Relaxed structures from a DFT study of interstitial B at the coincidence interface of Si-terminated CoSi2(111) with Ru(0001)

They can include metastable forms and reference structures, such as a clean host or a free molecule. Learned potentials proposed many of the starting structures, and made any amorphous part.

A periodic cell (BCo35Ru52Si70), relaxed in r2SCAN with the first 34 atoms held:
158
Lattice="9.3964 3.255 0 -7.5171 6.51 0 5.6379 -1.085 23.7908" pbc="T T T"
Ru 3.912 2.855 18.976
Ru 2.38 4.944 18.976
Ru 4.955 5.226 18.976
Ru 8.289 0.727 19.127
Ru 1.214 2.445 19.085
Ru 6.659 3.095 19.085
Ru 12.126 3.571 19.127
Ru 7.745 5.472 19.127
Ru 3.374 7.486 19.085
Ru 5.478 0.576 19.239
Ru -0.377 4.727 19.239
Ru 6.146 7.722 19.239
Ru 9.387 3.257 19.702
Si 7.393 1.989 21.032
Si 11.482 2.164 21.032
Si -1.889 5.427 21.043
Si 9.285 5.617 21.032
Si 3.792 1.95 21.06
Si 1.656 5.5 21.06
Si 5.798 5.575 21.06
Co 3.749 4.342 21.362
Co 9.461 1.158 21.522
Co 7.531 4.242 21.522
Co 11.167 4.371 21.522
Co 5.596 1.034 21.928
Co -0.04 4.396 21.928
Co 5.69 7.596 21.928
Si 1.897 3.27 22.482
Si 5.603 3.274 22.482
Si 9.387 3.257 22.494
Si 3.747 6.482 22.482
Si 7.528 0.05 22.628
Si 13.093 3.25 22.628
Si 7.539 6.47 22.628
Si -1.887 5.428 0.118
Si 3.772 2.185 0.166
Si 1.873 5.403 0.167
Si 5.61 5.439 0.167
Si -0.01 2.173 0.359
Si -5.643 5.432 0.36
Si -0.004 8.68 0.359
Co -3.721 4.33 0.964
Co 3.752 4.341 0.954
Co -0.02 4.387 0.965
Co -1.917 7.564 0.965
Co 1.913 1.114 1.069
Co 7.467 4.363 1.069
Co 1.876 7.549 1.068
Si 5.599 3.232 1.77
Si -1.871 3.28 1.796
Si 1.868 3.296 1.769
Si 9.39 3.256 1.798
Si -3.75 6.486 1.795
Si -0.034 6.511 1.797
Si 3.788 6.494 1.769
Si 1.885 1.09 3.345
Si -3.755 4.343 3.292
Si -0.002 4.347 3.292
Si 3.758 4.342 3.276
Si 7.512 4.349 3.345
Si -1.883 7.595 3.292
Si 1.877 7.591 3.345
Co -1.883 3.266 4.083
Co 1.885 3.268 4.055
Co 5.624 3.258 4.057
Co 9.395 3.256 4.071
Co -3.751 6.511 4.083
Co -0.007 6.505 4.084
Co 3.764 6.499 4.054
Si 0.002 2.178 4.801
Si 3.758 2.174 4.849
Si 7.507 2.169 4.802
Si -1.88 5.426 4.847
Si 1.881 5.424 4.848
Si 5.635 5.424 4.849
Si 3.762 8.672 4.8
Si 1.902 3.262 6.346
Si 5.629 3.273 6.348
Si 9.4 3.257 6.348
Si 3.759 6.494 6.345
Si -1.91 3.265 6.37
Si -3.731 6.54 6.369
Si 0.017 6.48 6.37
Co 7.489 2.149 7.082
Co -0.001 2.21 7.08
Co 3.8 8.666 7.078
Co 3.78 2.209 7.174
Co -1.875 5.427 7.154
Co 1.91 5.393 7.171
Co 5.602 5.423 7.174
Si 1.878 1.088 7.801
Si 7.521 4.336 7.808
Si 1.887 7.596 7.802
Si 0.023 4.356 7.949
Si 5.62 1.09 7.954
Si 3.765 4.341 8.033
Si 5.65 7.574 7.954
Si 7.496 2.134 9.325
Si -0.013 2.217 9.322
Si -1.864 5.423 9.348
Si 3.809 8.674 9.317
Si 3.76 2.213 9.461
Si 1.932 5.413 9.457
Si 5.614 5.4 9.46
Co 1.822 1.075 10.029
Co 7.56 4.295 10.04
Co 1.909 7.651 10.03
Co 5.577 1.064 10.34
Co 0.043 4.404 10.331
Co 5.699 7.546 10.339
Co 3.772 4.343 10.601
Si 3.538 0.01 10.904
Si 1.737 3.1 10.9
Si 5.853 3.191 10.907
Si 9.404 3.254 10.932
Si 7.636 6.315 10.932
Si 0.133 6.698 10.929
Si 3.713 6.73 10.909
Ru -1.844 5.412 11.77
Ru 1.372 0.968 12.733
Ru 7.881 3.943 12.741
Ru 2.036 8.09 12.728
Ru 6.759 1.443 12.841
Ru -0.228 3.221 12.842
Ru 4.824 8.364 12.838
Ru 4.162 1.152 12.875
Ru 0.847 5.585 12.891
Ru 6.33 6.226 12.905
Ru 2.563 3.447 13
Ru 5.142 3.752 13.003
Ru 3.593 5.822 13.002
B -2.528 5.714 13.616
Ru 2.741 0.245 14.912
Ru 1.131 2.448 14.925
Ru 6.715 3.003 14.937
Ru 9.397 3.252 14.851
Ru 7.818 5.517 14.906
Ru 0.715 7.26 14.899
Ru 3.43 7.566 14.926
Ru 3.924 2.696 15.017
Ru -0.51 4.774 14.961
Ru 2.245 5.008 15.013
Ru 5.096 5.306 15.027
Ru 5.532 0.553 15.073
Ru 6.165 7.741 15.086
Ru 9.511 1.713 17.035
Ru 2.414 3.381 16.958
Ru 5.25 3.662 16.966
Ru 8.001 3.925 17.038
Ru 10.661 4.132 17.036
Ru 0.794 5.68 17.043
Ru 3.577 5.985 16.961
Ru 4.041 1.127 17.075
Ru 6.835 1.446 17.115
Ru -0.3 3.167 17.069
Ru -1.887 5.429 17.148
Ru 6.393 6.189 17.089
Ru 4.715 8.454 17.105

A periodic cell (BCo35Ru52Si70), relaxed in r2SCAN with the first 34 atoms held:
158
Lattice="9.3964 3.255 0 -7.5171 6.51 0 5.6379 -1.085 23.7908" pbc="T T T"
Ru 3.912 2.855 18.976
Ru 2.38 4.944 18.976
Ru 4.955 5.226 18.976
Ru 8.289 0.727 19.127
Ru 1.214 2.445 19.085
Ru 6.659 3.095 19.085
Ru 12.126 3.571 19.127
Ru 7.745 5.472 19.127
Ru 3.374 7.486 19.085
Ru 5.478 0.576 19.239
Ru -0.377 4.727 19.239
Ru 6.146 7.722 19.239
Ru 9.387 3.257 19.702
Si 7.393 1.989 21.032
Si 11.482 2.164 21.032
Si -1.889 5.427 21.043
Si 9.285 5.617 21.032
Si 3.792 1.95 21.06
Si 1.656 5.5 21.06
Si 5.798 5.575 21.06
Co 3.749 4.342 21.362
Co 9.461 1.158 21.522
Co 7.531 4.242 21.522
Co 11.167 4.371 21.522
Co 5.596 1.034 21.928
Co -0.04 4.396 21.928
Co 5.69 7.596 21.928
Si 1.897 3.27 22.482
Si 5.603 3.274 22.482
Si 9.387 3.257 22.494
Si 3.747 6.482 22.482
Si 7.528 0.05 22.628
Si 13.093 3.25 22.628
Si 7.539 6.47 22.628
Si -1.885 5.433 0.123
Si 3.774 2.19 0.168
Si 1.873 5.409 0.17
Si 5.611 5.446 0.169
Si -0.007 2.181 0.363
Si -5.641 5.438 0.363
Si -0.003 8.688 0.363
Co -3.718 4.338 0.97
Co 3.753 4.347 0.957
Co -0.018 4.394 0.972
Co -1.916 7.571 0.971
Co 1.917 1.12 1.075
Co 7.469 4.373 1.074
Co 1.876 7.556 1.072
Si 5.601 3.241 1.778
Si -1.869 3.29 1.812
Si 1.87 3.303 1.778
Si 9.391 3.265 1.805
Si -3.747 6.494 1.812
Si -0.033 6.52 1.812
Si 3.791 6.502 1.773
Si -3.753 4.356 3.3
Si 0.001 4.364 3.303
Si 3.76 4.356 3.281
Si -1.88 7.611 3.302
Si 1.895 1.103 3.357
Si 7.513 4.372 3.356
Si 1.873 7.607 3.353
Co -1.882 3.292 4.107
Co 1.892 3.282 4.068
Co 5.626 3.278 4.069
Co 9.396 3.276 4.081
Co -3.736 6.521 4.11
Co -0.009 6.52 4.106
Co 3.763 6.513 4.059
Si 0.006 2.199 4.814
Si 7.508 2.19 4.816
Si 3.764 8.688 4.797
Si 3.765 2.19 4.872
Si -1.871 5.444 4.908
Si 1.882 5.44 4.864
Si 5.636 5.445 4.867
Si 3.759 6.507 6.348
Si -1.905 3.3 6.393
Si 1.92 3.285 6.362
Si 5.623 3.31 6.363
Si 9.403 3.286 6.353
Si 0.013 6.504 6.394
Si -3.696 6.555 6.4
Co 7.475 2.179 7.099
Co 0.005 2.251 7.094
Co 3.824 8.677 7.068
Co 3.799 2.225 7.207
Co 1.909 5.414 7.193
Co 5.601 5.464 7.203
Co -1.847 5.447 7.255
Si 1.886 1.106 7.781
Si 7.516 4.367 7.814
Si 1.892 7.644 7.775
Si 5.619 1.099 8.025
Si 0.038 4.394 8.026
Si 5.687 7.605 7.998
Si 3.766 4.361 8.062
Si -0.037 2.23 9.303
Si 7.473 2.187 9.335
Si 3.872 8.686 9.294
Si 1.935 5.54 9.43
Si 3.741 2.217 9.497
Si -1.83 5.451 9.524
Si 5.614 5.458 9.484
Co 1.799 1.03 9.995
Co 1.923 7.771 9.991
Co 7.545 4.349 10.055
Co 5.751 7.591 10.448
Co 5.566 1.049 10.472
Co 0.099 4.499 10.513
Co 3.784 4.409 10.558
Si 5.848 3.227 10.927
Si 7.649 6.395 10.939
Si 3.538 0.031 10.959
Si 9.357 3.296 10.978
Si 0.168 6.808 10.968
Si 3.698 6.877 10.957
Si 1.476 2.79 11.129
B 2.047 4.81 11.484
Ru -1.903 5.446 12.271
Ru 2.008 8.117 12.732
Ru 1.347 0.926 12.761
Ru 7.844 3.953 12.767
Ru 4.125 1.2 12.926
Ru 6.715 1.444 12.883
Ru -0.316 3.209 12.895
Ru 0.775 5.632 12.918
Ru 6.297 6.228 12.896
Ru 4.774 8.376 12.866
Ru 2.542 3.418 13.023
Ru 5.13 3.737 13.027
Ru 3.556 5.823 12.961
Ru 2.747 0.239 14.927
Ru 9.379 3.249 14.883
Ru 7.792 5.503 14.93
Ru 0.709 7.279 14.935
Ru 3.415 7.557 14.925
Ru 6.241 7.8 14.948
Ru 5.506 0.436 14.97
Ru 1.113 2.442 14.956
Ru 3.94 2.695 15.05
Ru 6.698 3.009 14.952
Ru -0.507 4.744 15.006
Ru 2.236 5.014 15.039
Ru 5.065 5.313 15.017
Ru 2.418 3.375 16.971
Ru 5.254 3.681 16.974
Ru 10.656 4.125 17.047
Ru 3.576 5.983 16.967
Ru 4.073 1.112 17.064
Ru 6.788 1.421 17.083
Ru 9.511 1.719 17.05
Ru -0.306 3.161 17.098
Ru 7.996 3.915 17.053
Ru -1.896 5.424 17.132
Ru 0.794 5.676 17.064
Ru 6.37 6.232 17.051
Ru 4.751 8.434 17.077

A periodic cell (BCo35Ru52Si70), relaxed in r2SCAN with the first 34 atoms held:
158
Lattice="9.3964 3.255 0 -7.5171 6.51 0 5.6379 -1.085 23.7908" pbc="T T T"
Ru 3.912 2.855 18.976
Ru 2.38 4.944 18.976
Ru 4.955 5.226 18.976
Ru 8.289 0.727 19.127
Ru 1.214 2.445 19.085
Ru 6.659 3.095 19.085
Ru 12.126 3.571 19.127
Ru 7.745 5.472 19.127
Ru 3.374 7.486 19.085
Ru 5.478 0.576 19.239
Ru -0.377 4.727 19.239
Ru 6.146 7.722 19.239
Ru 9.387 3.257 19.702
Si 7.393 1.989 21.032
Si 11.482 2.164 21.032
Si -1.889 5.427 21.043
Si 9.285 5.617 21.032
Si 3.792 1.95 21.06
Si 1.656 5.5 21.06
Si 5.798 5.575 21.06
Co 3.749 4.342 21.362
Co 9.461 1.158 21.522
Co 7.531 4.242 21.522
Co 11.167 4.371 21.522
Co 5.596 1.034 21.928
Co -0.04 4.396 21.928
Co 5.69 7.596 21.928
Si 1.897 3.27 22.482
Si 5.603 3.274 22.482
Si 9.387 3.257 22.494
Si 3.747 6.482 22.482
Si 7.528 0.05 22.628
Si 13.093 3.25 22.628
Si 7.539 6.47 22.628
Si -1.888 5.431 0.123
Si 3.771 2.188 0.169
Si 1.871 5.406 0.17
Si 5.608 5.443 0.17
Si -0.011 2.177 0.363
Si -5.645 5.435 0.363
Si -0.006 8.685 0.363
Co -3.722 4.335 0.971
Co 3.75 4.345 0.958
Co -0.022 4.391 0.972
Co -1.919 7.568 0.971
Co 1.912 1.117 1.074
Co 7.465 4.369 1.073
Co 1.873 7.552 1.072
Si 5.597 3.238 1.777
Si -1.873 3.286 1.811
Si 1.866 3.299 1.779
Si 9.387 3.261 1.807
Si -3.752 6.49 1.81
Si -0.037 6.516 1.811
Si 3.786 6.499 1.776
Si -3.761 4.35 3.302
Si -0.006 4.356 3.304
Si 3.753 4.35 3.282
Si -1.888 7.605 3.303
Si 1.884 1.098 3.354
Si 7.506 4.364 3.354
Si 1.868 7.6 3.353
Co -1.888 3.283 4.105
Co 1.883 3.275 4.069
Co 5.619 3.27 4.067
Co 9.389 3.268 4.084
Co -3.751 6.517 4.104
Co -0.015 6.513 4.104
Co 3.754 6.506 4.064
Si -0.002 2.19 4.817
Si 7.501 2.181 4.814
Si 3.755 8.681 4.807
Si 3.756 2.183 4.87
Si -1.884 5.438 4.89
Si 1.873 5.431 4.868
Si 5.628 5.438 4.865
Si -1.92 3.291 6.395
Si 1.904 3.27 6.362
Si 5.618 3.298 6.36
Si 9.392 3.275 6.361
Si 0.003 6.489 6.393
Si 3.742 6.502 6.357
Si -3.724 6.552 6.395
Co -0.009 2.237 7.099
Co 7.469 2.165 7.095
Co 3.802 8.675 7.084
Co 3.788 2.22 7.205
Co -1.878 5.444 7.219
Co 1.893 5.395 7.2
Co 5.589 5.452 7.195
Si 1.871 1.1 7.802
Si 7.51 4.354 7.81
Si 1.879 7.616 7.791
Si 5.615 1.09 8.004
Si 0 4.381 8.002
Si 3.76 4.356 8.048
Si 5.656 7.599 7.996
Si 7.489 2.139 9.336
Si -0.034 2.234 9.34
Si 3.806 8.713 9.324
Si 3.772 2.223 9.489
Si -1.87 5.442 9.476
Si 1.909 5.43 9.481
Si 5.609 5.432 9.477
Co 1.819 1.115 10.025
Co 7.537 4.306 10.038
Co 1.908 7.668 10.005
Co 5.572 1.033 10.448
Co -0.011 4.457 10.444
Co 5.743 7.576 10.417
Co 3.77 4.365 10.607
Si 3.542 0.033 10.934
Si 1.737 3.15 10.886
Si 5.848 3.2 10.923
Si 9.375 3.278 10.889
Si 7.622 6.342 10.935
Si 0.134 6.707 10.947
Si 3.705 6.756 10.911
Ru -1.869 5.431 12.221
Ru 1.362 1.082 12.631
Ru 1.941 8.015 12.615
Ru 7.848 3.961 12.716
Ru 4.873 8.311 12.764
Ru 4.167 1.227 12.871
Ru 6.746 1.441 12.865
Ru -0.248 3.21 12.857
Ru 0.842 5.571 12.912
Ru 6.331 6.214 12.912
Ru 2.549 3.453 13.007
Ru 5.128 3.737 13.021
Ru 3.602 5.799 12.984
B 10.786 2.621 13.672
Ru 2.831 0.281 14.943
Ru 5.494 0.449 14.938
Ru 6.719 3.007 14.936
Ru 9.297 3.298 14.928
Ru 7.818 5.492 14.911
Ru 0.695 7.242 14.93
Ru 1.123 2.473 14.952
Ru 3.909 2.686 15.021
Ru -0.495 4.759 14.959
Ru 2.268 5.025 15.018
Ru 5.079 5.327 15.022
Ru 3.434 7.482 14.961
Ru 6.263 7.8 14.962
Ru 2.417 3.385 16.967
Ru 5.25 3.672 16.956
Ru 10.666 4.134 17.047
Ru 3.583 5.967 16.994
Ru 4.087 1.124 17.074
Ru 6.786 1.415 17.078
Ru 9.507 1.718 17.051
Ru -0.306 3.17 17.079
Ru 7.994 3.919 17.092
Ru -1.883 5.429 17.131
Ru 0.799 5.668 17.054
Ru 6.385 6.233 17.054
Ru 4.761 8.435 17.082

A periodic cell (BCo35Ru52Si70), relaxed in r2SCAN with the first 34 atoms held:
158
Lattice="9.3964 3.255 0 -7.5171 6.51 0 5.6379 -1.085 23.7908" pbc="T T T"
Ru 3.912 2.855 18.976
Ru 2.38 4.944 18.976
Ru 4.955 5.226 18.976
Ru 8.289 0.727 19.127
Ru 1.214 2.445 19.085
Ru 6.659 3.095 19.085
Ru 12.126 3.571 19.127
Ru 7.745 5.472 19.127
Ru 3.374 7.486 19.085
Ru 5.478 0.576 19.239
Ru -0.377 4.727 19.239
Ru 6.146 7.722 19.239
Ru 9.387 3.257 19.702
Si 7.393 1.989 21.032
Si 11.482 2.164 21.032
Si -1.889 5.427 21.043
Si 9.285 5.617 21.032
Si 3.792 1.95 21.06
Si 1.656 5.5 21.06
Si 5.798 5.575 21.06
Co 3.749 4.342 21.362
Co 9.461 1.158 21.522
Co 7.531 4.242 21.522
Co 11.167 4.371 21.522
Co 5.596 1.034 21.928
Co -0.04 4.396 21.928
Co 5.69 7.596 21.928
Si 1.897 3.27 22.482
Si 5.603 3.274 22.482
Si 9.387 3.257 22.494
Si 3.747 6.482 22.482
Si 7.528 0.05 22.628
Si 13.093 3.25 22.628
Si 7.539 6.47 22.628
Si -1.892 5.438 0.125
Si 3.767 2.196 0.171
Si 1.868 5.413 0.172
Si 5.605 5.45 0.171
Si -0.017 2.186 0.363
Si -5.651 5.444 0.365
Si -0.012 8.694 0.365
Co -3.727 4.344 0.972
Co -0.028 4.4 0.972
Co 3.747 4.354 0.962
Co -1.925 7.577 0.976
Co 1.906 1.127 1.075
Co 7.459 4.378 1.078
Co 1.868 7.561 1.075
Si 5.592 3.248 1.789
Si -1.881 3.297 1.812
Si 1.86 3.311 1.777
Si 9.381 3.271 1.81
Si -3.759 6.501 1.81
Si -0.043 6.527 1.813
Si 3.781 6.51 1.783
Si -3.774 4.372 3.306
Si -0.017 4.376 3.304
Si 3.746 4.371 3.288
Si -1.9 7.624 3.31
Si 1.869 1.116 3.357
Si 7.49 4.38 3.362
Si 1.86 7.617 3.359
Co -1.904 3.304 4.106
Co 1.874 3.297 4.065
Co 5.605 3.289 4.087
Co 9.376 3.284 4.089
Co -3.769 6.54 4.105
Co -0.026 6.532 4.106
Co 3.75 6.528 4.074
Si -0.015 2.211 4.8
Si 7.488 2.2 4.833
Si 3.743 8.702 4.831
Si 3.74 2.203 4.884
Si -1.903 5.465 4.89
Si 1.866 5.455 4.867
Si 5.617 5.457 4.888
Si -1.948 3.331 6.395
Si 1.886 3.299 6.353
Si 5.59 3.317 6.385
Si 9.368 3.31 6.367
Si -0.016 6.533 6.388
Si 3.744 6.537 6.372
Si -3.763 6.58 6.397
Co 7.453 2.2 7.122
Co -0.033 2.284 7.068
Co 3.767 8.718 7.118
Co 3.741 2.236 7.227
Co 1.889 5.424 7.195
Co -1.915 5.492 7.218
Co 5.591 5.475 7.232
Si 1.859 7.637 7.796
Si 1.825 1.137 7.855
Si 7.508 4.383 7.851
Si 5.583 1.135 8.014
Si -0.029 4.469 7.958
Si 5.623 7.637 8.005
Si 3.757 4.371 8.054
Si -0.066 2.393 9.238
Si 7.491 2.161 9.352
Si 3.751 8.729 9.352
Si 3.69 2.216 9.508
Si 1.912 5.404 9.473
Si -1.929 5.51 9.479
Si 5.63 5.45 9.511
Co 1.879 7.58 10.014
Co 1.62 1.163 10.119
Co 7.665 4.361 10.122
Co -0.056 4.523 10.405
Co 5.663 7.653 10.429
Co 5.505 1.083 10.471
Co 3.801 4.339 10.613
Si 5.907 3.246 10.94
Si 1.721 3.257 10.9
Si 7.556 6.478 10.921
Si 3.694 6.721 10.924
Si 3.434 0.089 10.982
Si 9.385 2.984 11.006
Si 0.068 6.726 10.969
B 9.287 4.973 11.306
Ru -1.913 5.449 12.27
Ru 1.357 0.929 12.763
Ru -0.244 3.177 12.792
Ru 7.876 3.923 12.758
Ru 2.025 8.007 12.79
Ru 4.126 1.191 12.93
Ru 6.716 1.432 12.88
Ru 0.826 5.575 12.908
Ru 6.285 6.226 12.889
Ru 4.761 8.357 12.87
Ru 2.553 3.443 13.008
Ru 5.126 3.719 13.025
Ru 3.596 5.809 13.017
Ru 2.751 0.228 14.936
Ru 1.12 2.44 14.942
Ru 9.39 3.23 14.896
Ru 7.803 5.514 14.913
Ru 0.7 7.243 14.932
Ru 3.437 7.551 14.948
Ru 6.254 7.794 14.936
Ru 5.508 0.438 14.971
Ru 3.92 2.692 15.036
Ru 6.705 2.997 14.955
Ru -0.489 4.771 14.987
Ru 2.236 4.995 15.019
Ru 5.095 5.295 15.027
Ru 9.506 1.708 17.046
Ru 2.411 3.37 16.971
Ru 5.256 3.667 16.972
Ru 7.994 3.919 17.046
Ru 10.658 4.124 17.049
Ru 3.578 5.971 16.963
Ru 4.072 1.115 17.062
Ru 6.794 1.417 17.086
Ru -0.302 3.165 17.077
Ru -1.895 5.417 17.139
Ru 0.798 5.666 17.059
Ru 6.378 6.233 17.056
Ru 4.764 8.432 17.084

A periodic cell (BCo35Ru52Si70), relaxed in r2SCAN with the first 34 atoms held:
158
Lattice="9.3964 3.255 0 -7.5171 6.51 0 5.6379 -1.085 23.7908" pbc="T T T"
Ru 3.912 2.855 18.976
Ru 2.38 4.944 18.976
Ru 4.955 5.226 18.976
Ru 8.289 0.727 19.127
Ru 1.214 2.445 19.085
Ru 6.659 3.095 19.085
Ru 12.126 3.571 19.127
Ru 7.745 5.472 19.127
Ru 3.374 7.486 19.085
Ru 5.478 0.576 19.239
Ru -0.377 4.727 19.239
Ru 6.146 7.722 19.239
Ru 9.387 3.257 19.702
Si 7.393 1.989 21.032
Si 11.482 2.164 21.032
Si -1.889 5.427 21.043
Si 9.285 5.617 21.032
Si 3.792 1.95 21.06
Si 1.656 5.5 21.06
Si 5.798 5.575 21.06
Co 3.749 4.342 21.362
Co 9.461 1.158 21.522
Co 7.531 4.242 21.522
Co 11.167 4.371 21.522
Co 5.596 1.034 21.928
Co -0.04 4.396 21.928
Co 5.69 7.596 21.928
Si 1.897 3.27 22.482
Si 5.603 3.274 22.482
Si 9.387 3.257 22.494
Si 3.747 6.482 22.482
Si 7.528 0.05 22.628
Si 13.093 3.25 22.628
Si 7.539 6.47 22.628
Si -1.888 5.437 0.123
Si 3.771 2.195 0.17
Si 1.871 5.414 0.171
Si 5.609 5.45 0.17
Si -0.01 2.187 0.362
Si -5.646 5.444 0.364
Si -0.005 8.694 0.364
Co -3.722 4.343 0.97
Co -0.022 4.401 0.972
Co 3.75 4.354 0.96
Co -1.919 7.576 0.971
Co 1.912 1.127 1.075
Co 7.467 4.378 1.075
Co 1.873 7.562 1.075
Si 5.598 3.248 1.776
Si -1.872 3.297 1.811
Si 1.866 3.31 1.78
Si 9.388 3.272 1.812
Si -3.752 6.5 1.805
Si -0.037 6.527 1.809
Si 3.787 6.51 1.779
Si -3.761 4.37 3.303
Si -0.005 4.375 3.304
Si 3.754 4.372 3.285
Si -1.888 7.625 3.303
Si 1.88 1.12 3.357
Si 7.509 4.383 3.357
Si 1.869 7.622 3.357
Co -1.887 3.302 4.104
Co 1.883 3.297 4.07
Co 5.623 3.293 4.066
Co 9.39 3.289 4.092
Co -3.755 6.54 4.097
Co -0.015 6.535 4.101
Co 3.755 6.529 4.068
Si -0.002 2.214 4.826
Si 7.502 2.201 4.822
Si 3.757 8.704 4.824
Si 3.758 2.207 4.866
Si -1.887 5.46 4.883
Si 1.873 5.456 4.868
Si 5.629 5.461 4.867
Si -1.919 3.319 6.394
Si 1.903 3.304 6.362
Si 5.624 3.326 6.359
Si 9.395 3.31 6.371
Si -0.002 6.522 6.39
Si 3.744 6.541 6.362
Si -3.734 6.582 6.386
Co 7.475 2.196 7.106
Co -0.007 2.273 7.11
Co 3.8 8.716 7.109
Co 3.788 2.248 7.196
Co 1.887 5.435 7.197
Co -1.894 5.476 7.204
Co 5.594 5.481 7.198
Si 1.871 1.143 7.821
Si 7.514 4.385 7.826
Si 1.88 7.653 7.811
Si 5.63 1.117 7.992
Si -0.015 4.42 7.994
Si 3.755 4.396 8.033
Si 5.643 7.629 8.003
Si 7.51 2.182 9.347
Si -0.04 2.26 9.353
Si 3.827 2.26 9.447
Si 3.792 8.772 9.351
Si -1.906 5.483 9.452
Si 1.904 5.51 9.462
Si 5.614 5.464 9.477
Co 1.92 7.712 10.039
Co 1.842 1.198 10.084
Co 7.543 4.35 10.059
Co -0.08 4.539 10.435
Co 5.715 7.602 10.44
Co 5.601 1.051 10.456
Co 3.789 4.399 10.59
Si 1.685 3.38 10.809
Si 3.611 0.008 10.917
Si 5.872 3.229 10.928
Si 9.382 3.3 10.909
Si 7.601 6.392 10.937
Si 3.694 6.788 10.943
Si 0.163 6.765 10.99
B 2.742 1.831 11.638
Ru -1.891 5.418 12.305
Ru 1.999 8.101 12.733
Ru 7.862 3.928 12.764
Ru 10.66 4.156 12.811
Ru 4.136 1.147 12.919
Ru 6.726 1.444 12.885
Ru -0.277 3.212 12.863
Ru 0.83 5.562 12.914
Ru 6.29 6.222 12.906
Ru 4.769 8.361 12.851
Ru 2.52 3.427 12.963
Ru 5.123 3.744 13.016
Ru 3.582 5.82 13.01
Ru 2.743 0.221 14.948
Ru 6.69 2.998 14.948
Ru 9.363 3.228 14.907
Ru 7.803 5.508 14.916
Ru 0.708 7.252 14.921
Ru 3.424 7.564 14.93
Ru 6.239 7.814 14.939
Ru 5.552 0.442 15.028
Ru 1.111 2.45 14.954
Ru 3.918 2.699 15.031
Ru -0.504 4.745 14.96
Ru 2.248 5.008 15.033
Ru 5.079 5.305 15.025
Ru 9.511 1.708 17.048
Ru 2.414 3.376 16.968
Ru 5.247 3.67 16.971
Ru 7.985 3.915 17.045
Ru 3.578 5.981 16.965
Ru 6.375 6.234 17.049
Ru 4.078 1.118 17.061
Ru 6.8 1.427 17.089
Ru -0.305 3.162 17.082
Ru 10.648 4.123 17.053
Ru -1.894 5.411 17.14
Ru 0.792 5.666 17.057
Ru 4.758 8.429 17.082
